Relaxed crystal structures

DyZr2 (Cmcm), relaxed in r2SCAN:
{"group": "Cmcm", "cell": {"a": 10.281, "b": 5.744, "c": 5.247}, "sites": [["Dy", "4c", 0, 0.1855, 0.25], ["Zr", "8g", 0.1797, 0.6571, 0.25]]}

Zr2Ni (I4/mcm), relaxed in PBEsol:
{"group": "I4/mcm", "cell": {"a": 6.423, "c": 5.144}, "sites": [["Zr", "8h", 0.163, 0.663, 0], ["Ni", "4a", 0, 0, 0.25]]}

Zr2B (Cmcm), relaxed in r2SCAN:
{"group": "Cmcm", "cell": {"a": 3.489, "b": 17.984, "c": 3.228}, "sites": [["Zr", "4c", 0, 0.0754, 0.25], ["Zr", "4c", 0, 0.3062, 0.25], ["B", "4c", 0, 0.4751, 0.25]]}

Zr2Tc (Cmcm), relaxed in r2SCAN:
{"group": "Cmcm", "cell": {"a": 3.343, "b": 14.452, "c": 4.871}, "sites": [["Zr", "4c", 0, 0.0749, 0.25], ["Zr", "4c", 0, 0.7743, 0.25], ["Tc", "4c", 0, 0.4214, 0.25]]}

Zr2Pd (Cmcm), relaxed in r2SCAN:
{"group": "Cmcm", "cell": {"a": 3.315, "b": 14.716, "c": 4.914}, "sites": [["Zr", "4c", 0, 0.0787, 0.25], ["Zr", "4c", 0, 0.7594, 0.25], ["Pd", "4c", 0, 0.4109, 0.25]]}

Zr2Hg (I4/mmm), relaxed in r2SCAN:
{"group": "I4/mmm", "cell": {"a": 3.4, "c": 11.629}, "sites": [["Zr", "4e", 0, 0, 0.3368], ["Hg", "2a", 0, 0, 0]]}

Zr2Cd (I4/mmm), relaxed in r2SCAN:
{"group": "I4/mmm", "cell": {"a": 3.093, "c": 13.952}, "sites": [["Zr", "4e", 0, 0, 0.3316], ["Cd", "2a", 0, 0, 0]]}

Zr2Hg (I4/mmm), relaxed in r2SCAN:
{"group": "I4/mmm", "cell": {"a": 3.167, "c": 13.235}, "sites": [["Zr", "4e", 0, 0, 0.3359], ["Hg", "2a", 0, 0, 0]]}
